Relaxed structures: amorphous SiO2/HfO2 with an oxide layer of 50% Nd and 50% Ra

Each slab has the added oxide between SiO2 below and HfO2 above. Learned potentials melted, quenched and relaxed it. DFT then relaxed only its middle, for up to 12 steps.

A slab (Hf24Nd4O106Ra4Si24), relaxed in r2SCAN:
162
Lattice="10.5 0 0 0 10.5 0 0 0 30" pbc="T T F"
O 3.771 7.743 5.442
O 9.585 5.311 5.546
O 9.933 0.17 5.72
O 9.465 2.635 5.669
O 1.26 6.575 5.719
O 5.697 9.625 5.723
O 1.648 9.165 5.82
O 7.476 1.032 6.083
Si 2.315 7.725 6.139
O 9.752 8.157 6.099
O 6.062 6.858 6.213
Si 5.131 8.196 6.229
Si 10.224 6.617 6.284
Si 9.016 1.282 6.437
O 4.958 1.707 6.42
Si 0.182 9.459 6.436
Si 6.038 0.501 6.546
Si 9.757 3.975 6.474
O 5.662 4.224 6.788
O 0.708 3.971 7.191
Si 4.71 3.021 7.358
O 3.136 3.356 7.386
Si 5.891 5.716 7.388
O 8.655 4.036 7.663
O 2.402 7.455 7.749
O 4.741 8.423 7.8
O 9.818 6.382 7.855
O 0.458 9.829 8.012
O 6.136 0.165 8.105
O 9.345 1.273 8.057
Si 1.774 3.389 8.256
O 4.539 5.926 8.279
O 7.151 5.95 8.377
Si 8.667 5.42 8.496
Si 3.788 7.325 8.556
O 1.317 1.88 8.687
Si 0.189 0.711 8.846
O 5.104 2.772 8.902
O 1.957 4.493 9.463
Si 6.203 10.217 9.714
O 6.702 8.628 9.847
O 9.001 5.109 10.027
O 3.209 6.994 10.076
O 10.417 0.411 10.374
Si 5.376 3.3 10.381
O 4.638 10.18 10.411
Si 2.11 5.776 10.478
O 7.096 0.596 10.697
O 6.926 3.647 10.678
O 0.72 6.527 10.711
O 9.142 8.016 10.797
O 4.663 4.634 10.936
Si 7.551 7.981 11.073
O 4.553 2.171 11.174
Si 7.887 4.87 11.159
O 2.321 0.507 11.44
Si 3.932 0.729 11.435
O 7.158 6.357 11.377
Si 0.762 0.011 11.701
Si 10.432 7.548 11.698
O 0.927 8.882 11.78
O 2.455 5.189 11.981
Si 3.996 4.838 12.41
O 8.588 4.428 12.519
O 7.254 8.709 12.482
Nd 8.02 0.484 12.869
O 10.403 0.552 12.918
O 4.256 0.665 13.058
O 4.591 6.127 13.129
O 10.133 7.037 13.18
O 4.102 3.495 13.371
Ra 3.218 8.475 13.438
O 6.434 2.038 13.733
Si 4.815 2.047 13.846
Nd 6.666 6.83 13.872
Hf 9.198 4.025 14.361
O 5.413 8.577 14.698
O 8.978 2.199 14.839
O 7.656 4.795 15.216
O 8.187 10.248 15.192
O 4.525 1.942 15.42
O 0.078 4.596 15.668
O 5.351 6.146 15.801
Ra 0.288 7.354 15.849
O 7.756 7.526 15.883
Nd 6.77 2.068 16.223
O 1.392 10.044 16.217
O 3.097 7.995 16.346
Si 7.94 9.088 16.3
Nd 10.091 0.833 16.537
Hf 5.042 8.002 16.536
Ra 3.365 4.08 16.583
Hf 6.876 5.521 16.997
O 6.536 9.528 17.051
O 9.296 9.14 17.192
O 5.93 3.896 17.35
O 8.749 2.852 17.578
Hf 10.282 4.174 17.672
O 1.041 2.638 17.803
Hf 2.449 9.474 17.79
O 1.311 5.498 18.069
O 8.691 5.687 18.074
O 5.83 6.857 18.165
O 5.163 1.588 18.299
O 8.076 0.662 18.4
O 4.42 9.127 18.523
O 1.36 8.13 18.73
O 1.669 0.373 18.886
Hf 6.206 10.482 18.885
O 3.237 3.635 19.382
Hf 8.489 2.246 19.681
O 9.892 3.875 19.741
Hf 1.597 6.477 19.709
Hf 1.692 2.128 19.76
Hf 4.951 2.767 19.904
O 7.127 3.807 19.888
Hf 5.291 7.633 19.945
Ra 9.54 9.187 19.915
Hf 8.455 5.326 20.046
O 6.631 9.063 20.141
O 10.241 1.363 20.419
O 3.469 6.662 20.389
O 6.71 1.329 20.453
O 3.483 1.408 20.503
O 6.844 6.441 20.522
O 10.231 6.472 20.471
O 1.575 2.62 22.101
O 5.081 2.619 22.094
O 8.579 2.621 22.097
O 1.58 7.871 22.111
O 5.082 7.872 22.111
O 8.584 7.874 22.112
O 1.579 0.093 22.298
O 5.08 0.092 22.297
O 8.58 0.093 22.305
O 1.581 5.345 22.298
O 5.081 5.346 22.294
O 8.581 5.348 22.299
Hf 3.33 1.21 22.581
Hf 6.83 1.208 22.582
Hf 10.329 1.211 22.586
Hf 3.332 6.462 22.591
Hf 6.831 6.463 22.591
Hf 10.331 6.464 22.593
Hf 1.58 3.874 23.685
Hf 5.08 3.873 23.679
Hf 8.578 3.872 23.683
Hf 1.58 9.127 23.693
Hf 5.079 9.127 23.694
Hf 8.58 9.125 23.697
O 3.331 2.581 24.05
O 6.829 2.579 24.051
O 10.326 2.58 24.058
O 3.332 5.021 24.112
O 6.828 5.02 24.112
O 10.33 5.021 24.112
O 3.33 7.833 24.065
O 6.831 7.831 24.067
O 10.333 7.833 24.068
O 3.33 10.277 24.115
O 6.827 10.274 24.118
O 10.331 10.276 24.119

A slab (Hf24Nd4O106Ra4Si24), relaxed in r2SCAN:
162
Lattice="10.5 0 0 0 10.5 0 0 0 30" pbc="T T F"
O 0.125 0.099 5.308
O 0.422 7.996 5.365
O 2.744 9.601 5.514
O 8.546 9.056 5.611
O 8.246 1.367 5.732
Si 1.164 9.407 5.773
O 7.656 3.997 5.916
O 8.871 6.288 5.875
Si 9.131 0.048 6.014
Si 9.46 7.758 6.095
O 4.395 0.877 6.464
O 6.388 6.367 6.451
O 4.925 8.612 6.529
Si 7.792 2.586 6.722
Si 7.702 5.45 6.651
Si 3.871 9.848 6.699
O 3.899 6.18 7.172
Si 5.206 7.167 7.212
O 3.931 3.467 7.276
O 6.352 2.299 7.375
O 1.158 9.436 7.385
Si 4.771 2.083 7.508
O 9.299 10.493 7.644
O 9.624 7.905 7.731
O 8.867 2.793 7.933
Si 3.706 4.853 8.107
Si 10.282 9.322 8.191
O 7.91 5.144 8.256
O 3.472 9.816 8.287
O 2.251 5.004 8.806
O 5.641 7.363 8.777
O 4.45 1.598 9.021
Si 8.786 3.986 9.044
O 10.185 4.711 9.258
O 4.789 4.982 9.35
Si 3.856 0.187 9.598
O 0.082 9.456 9.773
Si 1.16 4.457 9.861
Si 5.462 6.313 10.017
O 1.315 2.858 10.055
O 7.973 3.468 10.312
O 2.447 0.176 10.382
O 4.972 10.133 10.605
O 6.908 5.964 10.709
Si 1.064 10.069 10.925
O 1.118 5.208 11.313
O 4.615 6.854 11.302
Si 7.416 4.528 11.401
O 0.368 0.873 11.615
Si 1.098 2.364 11.613
O 1.311 8.919 12.031
O 8.759 5.153 12.098
O 10.386 3.266 12.241
O 6.956 9.34 12.153
Si 5.496 10.027 12.16
O 6.331 3.905 12.312
O 2.485 2.476 12.354
Si 10.402 4.988 12.46
O 10.383 6.764 12.748
Nd 8.05 7.458 12.761
Si 4.543 7.359 12.856
O 4.458 8.96 12.893
O 5.521 0.92 12.954
Si 0.435 8.226 13.219
Nd 4.482 2.933 13.264
Ra 8.538 1.155 13.496
O 9.573 9.033 13.493
O 3.295 6.665 13.611
O 5.933 6.91 13.689
O 10.424 4.748 14.143
O 1.315 8.122 14.583
O 7.963 5.872 14.785
O 5.49 4.562 14.928
Si 2.564 7.148 15.011
O 3.151 2.918 15.091
Si 6.274 5.919 15.053
O 8.366 3.238 15.219
Si 9.084 4.656 15.181
Hf 1.484 3.698 15.642
O 0.364 2.112 15.813
O 2.071 5.87 15.86
O 3.531 8.048 15.927
O 8.559 0.617 16.152
O 9.934 4.784 16.539
O 6.01 6.717 16.451
Hf 9.204 2.164 17.068
Ra 4.86 3.14 17.116
Ra 1.307 10.107 17.207
O 1.994 3.689 17.521
Hf 4.229 7.152 17.648
Ra 7.311 9.354 17.602
O 7.655 3.263 17.982
Nd 0.742 6.006 18.056
O 9.672 7.724 18.41
O 4.339 5.403 18.498
O 2.385 7.736 18.465
O 0.265 1.692 18.562
O 8.533 0.876 18.895
O 2.94 1.042 18.942
O 5.585 1.19 18.879
O 4.988 8.368 18.914
Hf 1.876 2.701 19.314
O 9.783 4.648 19.251
Nd 7.521 5.517 19.398
Hf 7.148 2.19 19.575
O 7.455 7.95 19.842
O 2.028 4.704 19.917
O 5.954 3.769 19.988
O 0.589 9.569 20.146
Hf 9.437 8.119 20.414
Hf 2.13 8.175 20.411
Hf 4.341 0.847 20.461
Hf 9.889 1.005 20.507
Hf 4.288 4.861 20.523
O 0.66 6.831 20.564
O 5.826 6.17 20.835
Hf 5.718 8.224 20.829
O 0.643 2.686 20.931
O 3.543 2.79 20.904
Hf 0.204 4.792 20.921
O 5.92 10.174 20.937
O 8.476 2.537 21.06
O 3.314 6.641 21.119
O 3.279 9.708 21.087
O 8.818 6.202 21.159
O 8.749 9.91 21.161
O 4.572 1.096 22.732
O 9.824 1.097 22.744
O 4.572 4.603 22.737
O 9.823 4.6 22.745
O 4.571 8.096 22.734
O 9.824 8.094 22.744
O 2.045 1.096 22.93
O 7.296 1.097 22.934
O 2.042 4.6 22.925
O 7.297 4.598 22.934
O 2.042 8.094 22.93
O 7.296 8.098 22.937
Hf 3.161 2.849 23.212
Hf 8.414 2.847 23.225
Hf 3.162 6.347 23.217
Hf 8.414 6.349 23.228
Hf 3.16 9.845 23.214
Hf 8.412 9.848 23.226
Hf 0.579 1.095 24.325
Hf 5.822 1.096 24.319
Hf 0.58 4.596 24.326
Hf 5.826 4.598 24.322
Hf 0.577 8.095 24.328
Hf 5.821 8.097 24.323
O 1.727 2.849 24.741
O 4.529 2.848 24.686
O 6.97 2.847 24.746
O 9.784 2.847 24.699
O 1.726 6.342 24.748
O 4.528 6.356 24.695
O 9.781 6.353 24.705
O 1.727 9.844 24.747
O 4.529 9.848 24.687
O 9.785 9.849 24.698
O 6.97 6.346 24.75
O 6.971 9.848 24.75

A slab (Hf24Nd4O106Ra4Si24), relaxed in r2SCAN:
162
Lattice="10.5 0 0 0 10.5 0 0 0 30" pbc="T T F"
O 7.008 1.477 5.402
O 7.602 4.289 5.435
O 7.91 9.407 5.488
O 3.692 1.853 5.603
O 3.615 4.779 5.703
O 8.846 6.849 5.661
O 2.352 7.379 5.778
O 5.194 10.15 5.806
O 0.074 8.82 6.011
Si 6.789 10.482 6.047
O 2.514 9.981 6.104
Si 7.038 2.917 6.172
Si 9.007 8.393 6.213
Si 7.943 5.652 6.308
Si 3.836 0.393 6.356
Si 3.943 3.288 6.357
Si 2.973 6.073 6.525
Si 1.629 8.667 6.499
O 6.534 6.389 6.62
O 5.534 3.272 6.713
O 8.116 2.613 7.338
O 1.665 5.462 7.277
O 4.109 6.675 7.531
O 2.869 3.189 7.587
O 8.678 5.124 7.672
O 6.96 10.434 7.667
O 8.649 8.45 7.812
O 0.127 3.354 7.89
O 3.984 0.674 7.962
Si 5.672 6.67 7.951
Si 1.584 4.051 8.055
O 1.655 8.47 8.125
Si 9.042 3.619 8.186
O 6.181 8.06 8.647
Si 7.398 9.168 8.588
O 5.913 5.393 8.919
Si 4.758 1.39 9.28
O 4.574 3.018 9.398
O 6.367 1.388 9.481
O 1.823 4.343 9.624
O 9.256 0.951 9.725
Si 1.578 8.118 9.685
O 8.697 3.699 9.763
Si 5.256 4.359 9.994
O 2.581 6.883 9.962
O 7.535 9.708 10.12
Si 7.742 0.88 10.204
O 0.14 7.915 10.349
O 2.169 9.466 10.387
O 4.139 0.697 10.606
Si 2.503 5.424 10.634
O 4.073 5.003 10.91
O 6.408 4.105 11.088
Si 7.933 3.521 11.18
Nd 10.372 10.183 11.373
Si 2.949 10.448 11.417
O 7.752 1.922 11.534
O 1.807 1.004 11.855
O 1.744 5.295 12.003
Nd 10.117 6.363 12.299
O 8.639 4.302 12.377
O 3.425 9.527 12.671
Nd 2.785 3.031 12.965
O 8.725 10.299 13.014
O 0.03 8.511 13.069
O 8.158 7.559 13.179
Si 9.028 8.843 13.675
Ra 5.974 6.133 13.761
O 0.823 3.412 13.89
O 3.888 1.194 14.013
Si 3.442 10.182 14.196
Nd 8.561 2.741 14.339
O 0.322 6.023 14.384
O 3.908 4.176 14.489
O 1.926 10.129 14.906
Si 0.557 4.557 15.014
O 4.235 9.063 15.126
O 10.191 1.177 15.306
O 7.023 4.308 15.253
O 9.125 8.896 15.324
O 9.693 4.071 15.732
Si 1.182 0.736 15.864
O 7.658 1.348 15.953
O 2.146 1.953 16.246
O 1.679 4.743 16.202
Hf 3.489 3.695 16.386
Ra 0.934 7.638 16.35
Hf 8.98 10.472 16.547
O 6.943 6.773 16.616
O 6.809 9.469 16.849
O 5.472 2.911 16.939
Hf 6.567 4.748 17.1
Hf 4.63 8.966 17.081
O 0.545 10.424 17.169
O 4.536 5.267 17.301
Hf 6.287 1.245 17.525
O 4.509 0.279 17.57
Si 7.205 8.03 17.57
Ra 10.473 2.998 17.919
O 3.095 8.244 18.1
O 8.705 8.263 18.181
O 8.293 4.586 18.278
O 8.402 0.758 18.382
O 2.956 3.415 18.364
O 5.857 8.011 18.569
O 6.204 1.728 19.42
O 6.018 4.633 19.439
Hf 4.014 4.626 19.488
Ra 2.807 1.153 19.669
O 2.176 5.796 19.668
O 0.746 8.184 19.774
Hf 2.682 7.844 20.003
Hf 9.324 8.075 20.116
Hf 7.799 4.77 20.174
Hf 7.783 0.997 20.32
O 7.481 6.875 20.28
O 0.806 3.141 20.384
O 6.653 9.821 20.579
Hf 5.877 8.114 20.654
O 3.918 9.305 20.718
O 8.566 2.91 20.781
O 9.74 6.029 20.796
O 4.245 6.572 20.79
O 3.841 3.24 20.89
Hf 1.011 4.851 20.948
O 9.221 9.898 20.875
O 2.48 1.125 22.503
O 7.73 1.108 22.503
O 2.481 4.619 22.497
O 7.73 4.609 22.497
O 2.48 8.127 22.5
O 7.73 8.111 22.501
O 5.01 1.116 22.696
O 10.259 1.118 22.699
O 5.009 4.616 22.692
O 10.259 4.616 22.698
O 5.009 8.119 22.695
O 10.257 8.121 22.7
Hf 3.894 2.866 22.982
Hf 9.145 2.865 22.984
Hf 3.897 6.368 22.978
Hf 9.147 6.365 22.983
Hf 3.893 9.868 22.985
Hf 9.143 9.868 22.987
Hf 1.23 1.121 24.09
Hf 6.479 1.111 24.087
Hf 1.235 4.618 24.085
Hf 6.482 4.611 24.082
Hf 1.232 8.121 24.087
Hf 6.48 8.111 24.085
O 0.084 2.87 24.515
O 2.528 2.874 24.458
O 5.333 2.864 24.51
O 7.774 2.859 24.455
O 0.09 6.37 24.51
O 2.53 6.371 24.451
O 5.337 6.364 24.506
O 7.779 6.355 24.456
O 0.083 9.873 24.516
O 2.525 9.872 24.46
O 5.332 9.864 24.513
O 7.774 9.856 24.461

A slab (Hf24Nd4O106Ra4Si24), relaxed in r2SCAN:
162
Lattice="10.5 0 0 0 10.5 0 0 0 30" pbc="T T F"
O 0.666 5.363 5.309
O 9.705 2.914 5.39
O 4.953 0.424 5.749
O 2.442 7.147 5.678
O 10.183 0.298 5.817
O 7.594 1.298 5.828
O 0.193 8.203 5.915
O 2.316 9.972 5.915
Si 10.303 4.247 6.124
Si 0.956 6.766 6.132
Si 9.18 1.547 6.167
O 4.221 5.457 6.157
O 5.508 2.968 6.284
Si 6.073 1.426 6.431
O 6.653 5.391 6.422
O 4.506 8.368 6.377
Si 0.749 9.684 6.38
Si 3.874 9.891 6.452
O 9.153 5.271 6.583
Si 3.725 6.947 6.614
Si 5.353 4.503 6.801
O 0.578 3.699 7.445
Si 7.882 5.614 7.427
O 0.909 6.389 7.731
O 9.308 1.839 7.766
O 6.154 0.969 7.997
O 0.769 9.697 8.014
O 3.804 10.355 8.016
O 7.91 7.113 8.078
O 3.369 6.848 8.21
O 5.13 4.514 8.422
Si 10.492 2.656 8.541
O 7.689 4.542 8.648
O 1.204 1.643 8.919
Si 2.011 6.292 8.917
Si 4.909 0.551 8.966
Si 1.09 0.046 9.338
O 2.561 4.714 9.268
O 4.261 2.109 9.391
Si 4.068 3.854 9.539
Si 7.714 7.405 9.639
O 9.864 3.539 9.764
Si 8.452 4.305 10.047
O 8.254 8.868 9.986
O 2.308 9.863 10.147
O 5.389 10.057 10.14
O 1.583 7.237 10.177
O 6.191 7.377 10.18
O 10.341 10.316 10.337
O 8.612 6.141 10.456
O 4.503 4.311 10.992
Si 2.303 8.467 11.036
Si 5.377 8.643 10.971
O 3.877 8.004 11.065
Si 9.243 9.451 11.134
O 7.649 3.688 11.22
O 9.687 8.063 11.915
Si 9.172 6.532 12.107
O 8.811 10.452 12.29
O 10.369 5.495 12.368
Nd 5.641 5.678 12.361
O 5.925 8.715 12.434
O 1.794 8.796 12.515
Nd 7.772 1.958 12.94
O 7.89 6.296 13.003
O 6.272 3.676 13.489
O 1.245 3.679 13.699
O 9.056 3.677 13.786
Si 10.396 4.562 13.753
O 2.008 1.085 13.869
O 3.771 3.144 13.943
Nd 0.115 10.063 13.973
Ra 3.977 9.521 14.095
O 5.719 1.253 14.231
Si 2.276 2.59 14.336
Si 5.279 2.8 14.447
O 5.435 6.047 14.599
O 8.793 0.973 14.844
O 10.363 5.61 14.989
Nd 7.441 5.038 15.134
O 9.881 8.461 15.294
O 5.651 3.294 15.945
O 2.328 2.838 15.968
O 0.49 0.821 16.178
Si 9.474 1.383 16.247
Hf 0.256 7.115 16.331
O 2.157 7.697 16.264
O 9.382 3.006 16.436
Ra 3.655 5.245 16.444
O 3.062 10.368 16.712
Ra 6.074 0.847 17.228
Hf 2.072 1.473 17.413
O 7.778 5.212 17.408
O 8.809 0.699 17.566
O 0.091 5.581 17.734
Hf 2.352 8.894 17.938
Hf 9.54 3.993 18.094
O 0.319 8.342 18.09
O 0.768 2.818 18.592
O 3.782 1.796 18.686
O 4.813 4.45 18.746
O 7.893 8.973 18.677
O 1.259 0.115 18.822
O 7.756 3.163 18.87
O 4.258 9.391 18.867
Hf 9.672 9.856 18.919
O 2.927 7.178 18.971
Hf 6.747 5.057 19.128
O 5.897 6.832 19.667
O 8.337 6.109 19.949
Hf 4.221 3.22 20.172
O 9.459 1.018 20.278
O 5.893 1.363 20.288
Ra 0.623 6.378 20.251
Hf 4.281 7.815 20.272
Hf 7.625 7.936 20.312
Hf 4.126 0.263 20.367
Hf 0.736 2.094 20.472
Hf 7.765 2.168 20.54
O 9.686 3.574 20.767
O 2.559 4.078 20.843
O 9.462 8.883 20.755
O 2.647 1.467 20.874
O 6.191 3.893 20.876
O 5.885 9.133 20.918
O 2.862 9.197 20.94
O 0.814 2.607 22.52
O 4.317 2.605 22.515
O 7.815 2.609 22.514
O 0.823 7.858 22.501
O 4.317 7.856 22.512
O 7.816 7.858 22.505
O 0.822 5.132 22.704
O 4.32 5.132 22.705
O 7.82 5.136 22.703
O 0.82 10.387 22.698
O 4.321 10.383 22.711
O 7.818 10.386 22.705
Hf 2.57 4.017 22.998
Hf 6.07 4.019 22.994
Hf 9.569 4.021 22.999
Hf 2.569 9.269 22.99
Hf 6.07 9.27 22.995
Hf 9.569 9.273 22.984
Hf 0.819 1.352 24.099
Hf 4.32 1.355 24.1
Hf 7.82 1.357 24.098
Hf 0.822 6.609 24.088
Hf 4.321 6.603 24.095
Hf 7.821 6.608 24.09
O 2.566 0.207 24.519
O 6.072 0.207 24.526
O 9.572 0.209 24.516
O 2.569 2.649 24.474
O 6.067 2.65 24.469
O 9.563 2.653 24.476
O 2.572 5.459 24.52
O 6.071 5.457 24.518
O 9.571 5.463 24.518
O 2.564 7.901 24.465
O 6.073 7.898 24.468
O 9.571 7.904 24.455

A slab (Hf24Nd4O106Ra4Si24), relaxed in r2SCAN:
162
Lattice="10.5 0 0 0 10.5 0 0 0 30" pbc="T T F"
O 6.724 8.22 5.146
O 9.567 7.525 5.168
O 1.742 6.793 5.623
O 4.538 7.1 5.667
Si 8.147 7.855 5.936
Si 0.199 6.823 6.146
Si 5.357 8.448 6.085
O 7.968 3.675 6.316
O 10.166 5.298 6.395
Si 3.17 6.574 6.396
O 4.016 9.436 6.426
O 6.979 1.038 6.608
O 5.403 3.307 6.596
O 3.407 5.007 6.647
O 8.493 9.266 6.718
O 7.877 6.436 6.78
Si 6.842 2.643 6.944
Si 8.683 5.002 7.002
O 6.141 8.973 7.441
Si 7.304 10.127 7.429
O 0.11 7.643 7.548
Si 4.506 4.257 7.563
O 3.148 7.397 7.8
Si 3.329 9.028 7.875
O 1.824 9.548 8.124
O 5.345 5.358 8.476
O 6.963 2.756 8.554
O 3.683 3.305 8.574
O 8.854 4.557 8.575
Si 0.592 8.653 8.711
O 7.638 0.006 8.956
O 9.391 1.949 9.201
O 4.172 9.455 9.191
O 10.077 9.801 9.195
Si 8.37 3.19 9.309
Si 9.023 0.416 9.709
O 0.821 7.71 10.017
Si 5.218 5.799 10.057
Si 3.689 3.234 10.187
O 4.223 7.085 10.408
O 6.649 6.245 10.643
Si 4.303 8.726 10.642
O 3.859 1.712 10.733
O 4.766 4.364 10.733
O 2.278 3.749 10.796
O 8.235 3.538 10.872
O 9.172 6.533 11.244
O 8.829 0.438 11.258
Si 0.189 7.146 11.406
O 3.177 9.632 11.472
O 5.62 8.965 11.556
O 1.087 5.839 11.815
Si 3.423 0.687 11.929
Si 7.698 6.367 11.873
Si 2.039 4.594 12.139
Si 7.872 3.402 12.43
O 6.478 2.496 12.485
O 0.316 8.148 12.64
O 2.109 1.22 12.741
O 7.439 4.997 12.796
O 7.447 7.68 12.822
O 4.619 0.702 12.999
O 3.313 5.118 12.974
Si 6.285 8.82 13.041
O 1.212 3.671 13.229
Ra 9.845 10.465 13.346
O 6.975 10.316 13.413
Si 6.082 1.212 13.454
O 8.842 2.849 13.559
Si 1.887 2.358 13.952
Nd 5.081 4.134 14.174
O 5.409 8.422 14.308
Ra 1.72 6.747 14.422
O 3.226 2.75 14.742
O 6.021 1.905 14.893
O 0.781 1.74 14.964
O 9.985 5.679 15.53
Nd 9.736 3.495 15.706
O 5.58 5.459 15.747
Nd 5.522 7.563 16.441
O 3.204 7.199 16.592
Ra 2.638 1.245 16.998
Ra 6.754 0.842 17.106
Nd 9.53 6.939 17.298
O 0.9 3.315 17.372
O 0.996 8.573 17.536
O 7.856 8.583 17.497
O 8.241 3.173 17.576
O 4.566 9.525 17.569
Si 2.121 7.345 17.732
O 1.148 6.072 17.954
O 5.41 2.15 19.08
Hf 1.025 4.177 19.064
O 9.501 5.314 19.133
O 6.059 7.641 19.183
O 2.746 7.775 19.187
Hf 8.098 3.841 19.407
O 2.94 5.098 19.404
O 2.602 10.31 19.427
O 9.612 10.393 19.351
O 6.201 4.786 19.513
O 9.7 7.884 19.472
Hf 4.495 9.08 19.481
O 6.271 10.209 19.512
O 2.476 2.638 19.644
Hf 7.858 8.91 19.555
Hf 0.83 9.177 19.672
Hf 4.388 3.729 19.883
O 10.098 2.878 19.991
O 7.731 2.298 20.668
Hf 6.146 6.389 20.848
Hf 2.775 1.142 20.942
Hf 6.068 1.185 20.874
Hf 9.495 1.191 20.89
Hf 9.673 6.435 20.933
Hf 2.715 6.481 20.915
O 4.414 7.597 21.078
O 7.835 7.568 21.063
O 1.038 7.785 21.116
O 0.907 5.186 21.245
O 0.881 0.185 21.302
O 4.387 10.347 21.284
O 4.427 2.401 21.405
O 4.438 5.101 21.433
O 8.046 5.084 21.35
O 7.926 10.355 21.385
O 2.665 1.04 23.031
O 6.177 1.041 23.028
O 9.67 1.046 23.029
O 2.674 6.289 23.023
O 6.169 6.292 23.026
O 9.669 6.294 23.023
O 2.671 3.76 23.22
O 6.17 3.762 23.216
O 9.67 3.767 23.224
O 2.668 9.012 23.221
O 6.17 9.014 23.225
O 9.669 9.017 23.22
Hf 0.921 4.878 23.506
Hf 4.42 4.878 23.507
Hf 7.919 4.88 23.506
Hf 0.919 10.132 23.512
Hf 4.419 10.126 23.511
Hf 7.92 10.132 23.513
Hf 2.669 2.293 24.614
Hf 6.171 2.294 24.61
Hf 9.67 2.294 24.615
Hf 2.668 7.54 24.609
Hf 6.169 7.541 24.612
Hf 9.668 7.544 24.608
O 0.917 0.998 24.989
O 4.422 0.997 24.981
O 7.924 0.999 24.989
O 0.921 3.441 25.038
O 4.421 3.439 25.037
O 7.917 3.442 25.035
O 0.922 6.248 24.978
O 4.42 6.245 24.982
O 7.919 6.248 24.98
O 0.918 8.689 25.037
O 4.416 8.688 25.04
O 7.92 8.69 25.038

A slab (Hf24Nd4O106Ra4Si24), relaxed in r2SCAN:
162
Lattice="10.5 0 0 0 10.5 0 0 0 30" pbc="T T F"
O 8.241 4.316 5.363
O 5.349 4.508 5.495
O 0.232 5.026 5.482
O 10.277 2.437 5.884
O 2.716 5.594 5.896
O 0.695 7.567 5.952
Si 9.689 3.949 6.068
O 0.072 10.287 6.131
Si 6.854 4.629 6.177
O 8.18 1.117 6.324
Si 1.188 6.043 6.3
O 2.595 9.152 6.311
Si 3.985 4.705 6.421
O 5.634 1.477 6.544
Si 0.996 9.025 6.619
Si 9.772 1.103 6.683
O 3.477 3.138 6.659
O 6.851 6.189 6.687
O 5.046 8.304 7.124
Si 7.044 1.832 7.239
O 6.988 3.467 7.329
Si 4.295 1.884 7.356
Si 3.743 9.258 7.46
Si 5.669 6.847 7.627
O 3.729 0.395 7.674
O 9.613 4.097 7.695
O 4.532 5.652 7.671
O 0.929 5.877 7.91
O 0.747 9.041 8.23
O 9.845 1.242 8.334
O 7.288 1.22 8.735
O 4.702 2.615 8.741
Si 10.188 5.199 8.734
O 3.22 8.6 8.854
O 8.946 6.193 9.018
O 6.398 7.083 9.052
Si 1.714 8.537 9.444
Si 8.695 1.372 9.513
O 2.507 1.633 9.737
Si 3.674 2.771 9.988
Si 7.635 6.495 9.975
O 3.006 4.262 10.074
O 0.458 4.773 10.11
O 1.783 7.062 10.127
O 8.893 2.777 10.346
O 1.508 9.704 10.572
O 8.617 0.235 10.686
O 7.141 5.135 10.742
Si 1.891 5.39 10.667
Si 1.742 0.787 10.874
O 7.979 7.557 11.125
O 0.449 1.644 11.186
O 4.49 2.15 11.245
Si 9.856 2.722 11.675
O 4.555 9.855 11.784
Nd 3.791 7.596 12.034
O 2.312 5.728 12.137
Si 4.194 0.831 12.199
Si 8.376 0.379 12.286
O 2.538 0.871 12.3
Si 6.553 5.049 12.277
O 5.258 5.958 12.427
O 10.187 3.94 12.625
O 6.869 0.785 12.748
O 6.439 3.448 12.659
O 9.115 1.757 12.834
Hf 8.238 7.653 13.12
O 8.962 9.633 13.092
O 7.666 5.569 13.377
Si 6.214 2.093 13.516
O 4.689 1.483 13.661
O 2.635 8.382 13.775
O 6.846 8.224 14.24
O 9.62 7.069 14.42
Nd 8.93 3.702 14.499
Ra 1.359 0.725 14.725
O 6.869 2.375 14.963
Si 2.627 7.939 15.287
O 1.402 6.878 15.66
O 9.721 2.038 15.803
Ra 7.778 10.255 15.759
Si 10.275 7.073 15.878
O 3.895 7.197 15.97
O 2.255 2.686 16.249
Ra 6.553 6.528 16.202
O 2.556 9.284 16.244
O 9.97 8.498 16.612
O 9.777 5.708 16.652
Nd 2.379 4.794 16.775
O 5.735 9.111 17.148
Ra 4.766 2.116 17.194
O 4.722 4.82 17.151
Hf 3.961 8.666 17.585
Nd 10.361 2.073 17.947
O 0.936 0.009 18.383
O 0.801 4.146 18.421
O 8.805 10.484 18.438
O 8.684 3.806 18.589
O 0.799 7.104 18.589
O 8.705 7.298 18.729
Hf 10.201 8.876 18.674
O 3.65 10.408 18.742
O 3.219 3.739 18.848
O 3.433 7.062 18.756
Hf 9.88 5.547 18.864
Hf 4.646 5.253 19.11
O 6.127 6.588 19.116
O 6.32 1.201 19.561
O 5.838 3.852 19.796
Hf 1.965 0.208 20.143
Hf 7.906 0.144 20.18
O 1.028 1.988 20.198
Hf 4.886 0.041 20.345
Hf 7.648 3.585 20.261
Hf 1.891 3.799 20.275
Hf 2.051 7.158 20.277
Hf 7.445 7.376 20.278
O 0.993 8.921 20.367
O 6.383 9.156 20.357
O 0.754 5.508 20.536
O 8.49 5.444 20.675
O 8.904 8.914 20.724
O 3.606 1.566 20.818
O 8.702 1.901 20.788
O 3.384 5.443 20.808
O 3.526 9.007 20.843
O 2.244 0.148 22.425
O 7.494 0.151 22.427
O 7.495 3.648 22.427
O 2.246 3.655 22.426
O 2.245 7.15 22.426
O 7.494 7.152 22.426
O 10.021 0.148 22.623
O 4.774 0.15 22.623
O 4.774 3.65 22.624
O 10.025 3.649 22.622
O 10.023 7.145 22.623
O 4.773 7.151 22.621
Hf 3.662 1.899 22.907
Hf 8.91 1.9 22.909
Hf 3.66 5.4 22.909
Hf 8.91 5.397 22.909
Hf 3.66 8.901 22.908
Hf 8.909 8.897 22.908
Hf 0.996 0.147 24.01
Hf 6.248 0.149 24.014
Hf 0.998 3.649 24.012
Hf 6.247 3.649 24.013
Hf 0.997 7.146 24.012
Hf 6.246 7.15 24.011
O 2.294 1.901 24.378
O 5.102 1.899 24.438
O 7.544 1.902 24.384
O 10.352 1.899 24.435
O 2.293 5.402 24.384
O 5.1 5.401 24.436
O 7.541 5.4 24.381
O 10.351 5.397 24.439
O 2.294 8.899 24.383
O 5.103 8.902 24.435
O 7.545 8.9 24.384
O 10.353 8.897 24.433
